Relaxed crystal structures

Ho4BS3 (Cmmm), relaxed in r2SCAN:
{"group": "Cmmm", "cell": {"a": 7.786, "b": 10.921, "c": 3.836}, "sites": [["Ho", "4g", 0.2727, 0, 0], ["Ho", "4j", 0, 0.2657, 0.5], ["B", "2c", 0.5, 0, 0.5], ["S", "2d", 0, 0, 0.5], ["S", "4e", 0.25, 0.25, 0]]}

Nd4ZnS3 (I4/mmm), relaxed in r2SCAN:
{"group": "I4/mmm", "cell": {"a": 5.829, "c": 11.643}, "sites": [["Nd", "4c", 0, 0.5, 0], ["Nd", "4e", 0, 0, 0.2552], ["Zn", "2a", 0, 0, 0], ["S", "2b", 0, 0, 0.5], ["S", "4d", 0, 0.5, 0.25]]}

Y4GeS3 (R-3m), relaxed in PBEsol:
{"group": "R-3m", "cell": {"a": 3.936, "c": 38.363}, "sites": [["Y", "6c", 0, 0, 0.1273], ["Y", "6c", 0, 0, 0.3763], ["Ge", "3a", 0, 0, 0], ["S", "3b", 0, 0, 0.5], ["S", "6c", 0, 0, 0.2475]]}

Ho4AsS3 (Pm-3m), relaxed in r2SCAN:
{"group": "Pm-3m", "cell": {"a": 5.552}, "sites": [["Ho", "1a", 0, 0, 0], ["Ho", "3c", 0, 0.5, 0.5], ["As", "1b", 0.5, 0.5, 0.5], ["S", "3d", 0.5, 0, 0]]}

CsCu4S3 (P4/mmm), relaxed in r2SCAN:
{"group": "P4/mmm", "cell": {"a": 3.952, "c": 9.67}, "sites": [["Cs", "1a", 0, 0, 0], ["Cu", "4i", 0, 0.5, 0.3525], ["S", "1b", 0, 0, 0.5], ["S", "2h", 0.5, 0.5, 0.2316]]}
